Relaxed structures: Fm-3m KCl(110) on I4/mcm KInTe2(211)

6 cells of KCl(110) on 2 of KInTe2(211), with [001] along [11-3]; the film is strained by +0.8% and −4.1% in the plane and +2.4% along its normal. The learned potential PET-MAD placed the film on the substrate, for up to three pairs of terminations. DFT then relaxed up to 6 Å on each side of the interface, with the rest of the substrate held and the rest of the film rigid, and the same atoms of each slab alone.

The interface (54 Cl, 28 In, 82 K and 56 Te atoms), relaxed in r2SCAN+rVV10:
220
Lattice="5.6729 11.2276 0 -8.5559 11.2276 0 0 0 56" pbc="T T F"
K -1.763 10.791 6.657
K 5.352 10.791 6.657
Te -5.593 15.774 6.821
Te 1.522 15.774 6.821
In -1.501 5.2 7.228
Te -0.33 7.585 7.212
Te -5.434 11.004 7.247
Te 1.68 11.004 7.247
In -2.943 16.428 7.228
Te -1.772 18.812 7.212
Te -0.379 2.767 7.987
Te -1.821 13.995 7.987
In -4.62 13.526 8.205
In 2.495 13.526 8.205
K -3.867 7.966 8.269
K 3.248 7.966 8.269
K 1.35 5.335 9.944
In -6.408 10.856 9.924
In 0.706 10.856 9.924
K -0.091 16.563 9.944
Te -2.091 10.507 10.209
Te 5.023 10.507 10.209
Te -2.177 5.758 10.683
Te -3.619 16.986 10.683
Te -5.516 13.352 10.875
Te 1.598 13.352 10.875
Te -5.54 8.619 11.39
Te 1.574 8.619 11.39
K -0.496 2.618 11.64
In -1.217 8.231 11.64
K -1.938 13.845 11.64
In -2.658 19.459 11.64
In -3.108 5.592 13.346
K -3.829 11.206 13.346
K 3.286 11.206 13.346
In -4.549 16.82 13.346
Te 1.216 5.205 13.597
Te -0.226 16.432 13.597
Te -7.386 11.692 14.098
Te -0.271 11.692 14.098
Te -2.162 8.081 14.302
Te -3.604 19.309 14.302
Te -2.208 3.34 14.802
Te -3.649 14.568 14.802
K -5.719 8.567 15.053
K 1.395 8.567 15.053
In -6.44 14.181 15.053
In 0.674 14.181 15.053
K -0.496 5.928 16.759
In -8.331 11.541 16.759
In -1.217 11.541 16.759
K -1.938 17.155 16.759
Te -4.008 11.154 17.01
Te 3.107 11.154 17.01
Te -4.053 6.413 17.51
Te 3.061 6.413 17.51
Te 1.17 2.803 17.714
Te -0.271 14.03 17.714
Te -0.317 9.289 18.215
Te -1.758 20.517 18.215
K -2.387 3.288 18.466
In -3.108 8.902 18.466
In 4.007 8.902 18.466
K -3.829 14.516 18.466
In 2.116 6.263 20.172
K -5.719 11.877 20.172
K 1.395 11.877 20.172
In 0.674 17.49 20.172
Te -0.675 5.875 20.422
Te -2.117 17.103 20.422
Te -0.721 1.135 20.923
Te -2.162 12.362 20.923
Te -4.053 8.752 21.127
Te 3.061 8.752 21.127
Te -5.54 15.238 21.628
Te 1.574 15.238 21.628
In 0.225 3.623 21.878
K -0.496 9.237 21.878
In -1.217 14.851 21.878
K -1.938 20.465 21.878
K -2.387 6.598 23.585
In -3.108 12.212 23.585
In 4.007 12.212 23.585
K -3.829 17.826 23.585
Te -5.898 11.825 23.835
Te 1.216 11.825 23.835
Te 1.127 7.049 24.318
Te -0.206 18.346 24.392
Te -0.696 3.465 24.54
Te -2.145 14.679 24.522
Te -2.217 9.949 25.002
Te 4.874 9.951 25.038
In 2.09 9.544 25.258
In -5.006 9.621 25.35
K -5.769 15.102 25.26
K 1.578 15.149 25.389
K -0.388 12.492 26.904
In 0.234 6.885 27
K -7.633 12.454 27.116
Te -3.956 17.749 27.101
In -1.162 18.221 27.056
In -2.804 15.263 27.535
Te -2.471 6.438 27.698
Te 1.032 9.447 27.855
Te -4.03 12.98 28.028
Te -5.932 9.446 28.064
Te 3.184 12.878 28.064
Te -0.234 15.866 28.29
Te 1.342 4.716 28.415
K -2.445 9.926 28.492
In -1.382 4.034 28.735
K 4.088 9.188 29.205
K -4.64 15.717 31.082
K 0.383 6.823 31.238
Cl -1.283 4.043 31.331
Cl -2.146 10.835 31.312
K -0.801 13.894 31.307
Cl -3.081 18.753 31.297
K -3.713 7.989 31.356
Cl -6.126 13.004 31.389
Cl 1.919 9.51 31.471
K -7.213 10.235 31.452
K 3.063 12.361 31.489
Cl 0.679 16.569 31.684
Cl 2.163 5.617 33.45
Cl -2.74 14.852 33.45
Cl -1.616 7.404 33.532
K -4.072 12.03 33.465
K 0.729 2.848 33.567
K 3.644 8.376 33.624
Cl -5.441 9.192 33.596
K -0.218 10.215 33.582
Cl 5.01 11.242 33.554
Cl 1.105 13.057 33.624
K -1.311 17.651 33.58
K -3.091 4.634 33.761
K 0.269 6.497 35.818
K -3.542 8.343 35.842
Cl 1.668 9.29 35.848
K -7.344 10.236 35.843
Cl -2.161 11.162 35.814
Cl -5.939 13.035 35.811
K -0.794 13.985 35.826
K -4.544 15.832 35.794
Cl -1.151 3.674 35.869
K 3.065 12.093 35.852
Cl 0.648 16.786 35.893
Cl -3.106 18.642 35.877
K 0.713 2.743 38.097
K -3.085 4.614 38.097
Cl 2.131 5.55 38.097
Cl -1.667 7.421 38.097
K 3.549 8.357 38.097
Cl -5.464 9.292 38.097
K -0.248 10.228 38.097
Cl 4.967 11.164 38.097
K -4.046 12.099 38.097
Cl 1.17 13.035 38.097
Cl -2.628 14.906 38.097
K -1.209 17.713 38.097
Cl -1.186 3.679 40.356
K 0.232 6.485 40.356
K -3.565 8.357 40.356
Cl 1.65 9.292 40.356
K -7.363 10.228 40.356
Cl -2.147 11.164 40.356
K 3.068 12.099 40.356
Cl -5.945 13.035 40.356
K -0.729 13.97 40.356
K -4.526 15.842 40.356
Cl 0.689 16.777 40.356
Cl -3.108 18.649 40.356
K 0.713 2.743 42.615
K -3.085 4.614 42.615
Cl 2.131 5.55 42.615
Cl -1.667 7.421 42.615
K 3.549 8.357 42.615
Cl -5.464 9.292 42.615
K -0.248 10.228 42.615
Cl 4.967 11.164 42.615
K -4.046 12.099 42.615
Cl 1.17 13.035 42.615
Cl -2.628 14.906 42.615
K -1.209 17.713 42.615
Cl -1.186 3.679 44.873
K 0.232 6.485 44.873
K -3.565 8.357 44.873
Cl 1.65 9.292 44.873
K -7.363 10.228 44.873
Cl -2.147 11.164 44.873
K 3.068 12.099 44.873
Cl -5.945 13.035 44.873
K -0.729 13.97 44.873
K -4.526 15.842 44.873
Cl 0.689 16.777 44.873
Cl -3.108 18.649 44.873
K 0.717 2.747 47.163
K -3.081 4.618 47.163
Cl 2.129 5.554 47.153
Cl -1.669 7.425 47.153
K 3.553 8.36 47.163
Cl -5.466 9.296 47.153
K -0.244 10.232 47.163
Cl 4.965 11.167 47.153
K -4.042 12.103 47.163
Cl 1.168 13.039 47.153
Cl -2.63 14.91 47.153
K -1.205 17.717 47.163
K 0.226 6.486 49.306
K -3.571 8.357 49.306
K -7.369 10.228 49.306
K 3.063 12.1 49.306
K -0.735 13.971 49.306
K -4.532 15.842 49.306
Cl -1.185 3.674 49.357
Cl 1.651 9.288 49.357
Cl -2.146 11.159 49.357
Cl -5.944 13.03 49.357
Cl 0.69 16.773 49.357
Cl -3.107 18.644 49.357

The strained slab of Fm-3m KCl(110) alone (54 Cl and 54 K atoms), relaxed in r2SCAN+rVV10:
108
Lattice="5.6729 11.2276 0 -8.5559 11.2276 0 0 0 32" pbc="T T F"
Cl -1.17 3.697 6.999
Cl 1.662 9.313 6.996
Cl -2.163 11.141 6.998
Cl -5.941 13.034 7.003
Cl 0.677 16.748 7.002
Cl -3.101 18.648 7.009
K 0.24 6.507 7.056
K -3.584 8.341 7.061
K -7.37 10.227 7.074
K 3.072 12.132 7.065
K -0.758 13.948 7.061
K -4.532 15.85 7.067
K 0.721 2.755 9.194
K -3.085 4.614 9.187
Cl 2.13 5.566 9.223
Cl -1.669 7.423 9.218
K 3.549 8.374 9.196
Cl -5.468 9.287 9.229
K -0.245 10.227 9.19
Cl 4.963 11.182 9.229
K -4.048 12.092 9.199
Cl 1.158 13.038 9.222
Cl -2.638 14.901 9.225
K -1.202 17.701 9.198
Cl -1.188 3.68 11.487
K 0.229 6.487 11.502
K -3.564 8.357 11.502
Cl 1.648 9.295 11.489
K -7.364 10.229 11.503
Cl -2.146 11.164 11.488
K 3.065 12.104 11.505
Cl -5.945 13.037 11.49
K -0.728 13.972 11.504
K -4.527 15.846 11.503
Cl 0.692 16.777 11.492
Cl -3.108 18.651 11.488
K 0.713 2.745 13.745
K -3.085 4.616 13.745
Cl 2.131 5.551 13.745
Cl -1.667 7.423 13.745
K 3.549 8.358 13.745
Cl -5.464 9.294 13.745
K -0.248 10.23 13.745
Cl 4.967 11.165 13.745
K -4.046 12.101 13.745
Cl 1.17 13.037 13.745
Cl -2.628 14.908 13.745
K -1.209 17.715 13.745
Cl -1.186 3.68 16.003
K 0.232 6.487 16.003
K -3.565 8.358 16.003
Cl 1.65 9.294 16.003
K -7.363 10.23 16.003
Cl -2.147 11.165 16.003
K 3.069 12.101 16.003
Cl -5.944 13.037 16.003
K -0.729 13.972 16.003
K -4.526 15.843 16.003
Cl 0.689 16.779 16.003
Cl -3.108 18.65 16.003
K 0.713 2.745 18.262
K -3.085 4.616 18.262
Cl 2.131 5.551 18.262
Cl -1.667 7.423 18.262
K 3.549 8.358 18.262
Cl -5.464 9.294 18.262
K -0.248 10.23 18.262
Cl 4.967 11.165 18.262
K -4.046 12.101 18.262
Cl 1.17 13.037 18.262
Cl -2.628 14.908 18.262
K -1.209 17.715 18.262
Cl -1.186 3.68 20.52
K 0.232 6.487 20.52
K -3.565 8.358 20.52
Cl 1.65 9.294 20.52
K -7.363 10.23 20.52
Cl -2.147 11.165 20.52
K 3.069 12.101 20.52
Cl -5.944 13.037 20.52
K -0.729 13.972 20.52
K -4.526 15.843 20.52
Cl 0.689 16.779 20.52
Cl -3.108 18.65 20.52
K 0.717 2.748 22.811
K -3.08 4.619 22.811
Cl 2.129 5.555 22.8
Cl -1.668 7.426 22.8
K 3.554 8.362 22.811
Cl -5.466 9.298 22.8
K -0.244 10.233 22.811
Cl 4.966 11.169 22.8
K -4.041 12.104 22.811
Cl 1.168 13.04 22.8
Cl -2.629 14.912 22.8
K -1.205 17.718 22.811
Cl -1.185 3.676 25.004
K 0.226 6.487 24.953
K -3.571 8.359 24.953
Cl 1.651 9.29 25.004
K -7.368 10.23 24.953
Cl -2.146 11.161 25.004
K 3.063 12.101 24.953
Cl -5.943 13.032 25.004
K -0.735 13.973 24.953
K -4.532 15.844 24.953
Cl 0.69 16.775 25.004
Cl -3.107 18.646 25.004
